Relaxed structures from a DFT study of the reaction N2H4* → NH2NH* + H* on Ir(111) precovered with 3.9 NH per nm²

They can include metastable forms and reference structures, such as a clean host or a free molecule. Learned potentials proposed many of the starting structures, and made any amorphous part.

A slab (H4Ir96N4), relaxed in rev-vdW-DF2 with the first 64 atoms held:
104
Lattice="10.9144 0 0 -5.4572 9.4522 0 0 0 27.5" pbc="T T F"
Ir 1.364 0.788 6
Ir 4.093 0.788 6
Ir 6.822 0.788 6
Ir 9.55 0.788 6
Ir 0 3.151 6
Ir 2.729 3.151 6
Ir 5.457 3.151 6
Ir 8.186 3.151 6
Ir -1.364 5.514 6
Ir 1.364 5.514 6
Ir 4.093 5.514 6
Ir 6.822 5.514 6
Ir -2.729 7.877 6
Ir 0 7.877 6
Ir 2.729 7.877 6
Ir 5.457 7.877 6
Ir 0 0 8.228
Ir 2.729 0 8.228
Ir 5.457 0 8.228
Ir 8.186 0 8.228
Ir -1.364 2.363 8.228
Ir 1.364 2.363 8.228
Ir 4.093 2.363 8.228
Ir 6.822 2.363 8.228
Ir -2.729 4.726 8.228
Ir 0 4.726 8.228
Ir 2.729 4.726 8.228
Ir 5.457 4.726 8.228
Ir -4.093 7.089 8.228
Ir -1.364 7.089 8.228
Ir 1.364 7.089 8.228
Ir 4.093 7.089 8.228
Ir 0 1.575 10.456
Ir 2.729 1.575 10.456
Ir 5.457 1.575 10.456
Ir 8.186 1.575 10.456
Ir -1.364 3.938 10.456
Ir 1.364 3.938 10.456
Ir 4.093 3.938 10.456
Ir 6.822 3.938 10.456
Ir -2.729 6.301 10.456
Ir 0 6.301 10.456
Ir 2.729 6.301 10.456
Ir 5.457 6.301 10.456
Ir -4.093 8.665 10.456
Ir -1.364 8.665 10.456
Ir 1.364 8.665 10.456
Ir 4.093 8.665 10.456
Ir 1.364 0.788 12.684
Ir 4.093 0.788 12.684
Ir 6.822 0.788 12.684
Ir 9.55 0.788 12.684
Ir 0 3.151 12.684
Ir 2.729 3.151 12.684
Ir 5.457 3.151 12.684
Ir 8.186 3.151 12.684
Ir -1.364 5.514 12.684
Ir 1.364 5.514 12.684
Ir 4.093 5.514 12.684
Ir 6.822 5.514 12.684
Ir -2.729 7.877 12.684
Ir 0 7.877 12.684
Ir 2.729 7.877 12.684
Ir 5.457 7.877 12.684
Ir 0.014 -0.001 14.915
Ir 2.734 0.005 14.892
Ir 5.45 0 14.905
Ir 8.188 0.005 14.898
Ir 1.371 2.355 14.89
Ir 4.106 2.361 14.924
Ir 6.824 2.365 14.905
Ir 9.553 2.352 14.9
Ir -0.001 4.718 14.897
Ir 2.742 4.715 14.9
Ir 5.461 4.723 14.868
Ir 8.178 4.73 14.909
Ir -4.091 7.094 14.928
Ir -1.367 7.089 14.883
Ir 1.368 7.099 14.891
Ir 4.101 7.083 14.894
Ir 5.423 1.525 17.148
Ir -1.366 3.909 17.066
Ir 6.861 3.947 17.147
Ir 1.361 3.97 17.076
Ir -2.667 6.258 17.141
Ir 0.054 6.274 17.074
Ir 2.701 6.322 17.067
Ir 5.416 6.308 17.146
Ir 4.103 8.61 17.083
Ir -0.04 1.593 17.163
Ir 2.758 1.62 17.165
Ir 8.235 1.574 17.167
Ir 4.057 3.897 17.152
Ir -1.339 8.624 17.158
Ir 1.372 8.616 17.163
Ir -4.132 8.622 17.298
N 6.838 0.77 18.387
N 1.359 0.881 18.412
N 5.447 4.708 18.368
N -2.651 7.796 18.433
H 6.843 0.761 19.411
H 1.355 0.92 19.435
H 5.441 4.706 19.392
H -2.612 7.783 19.457
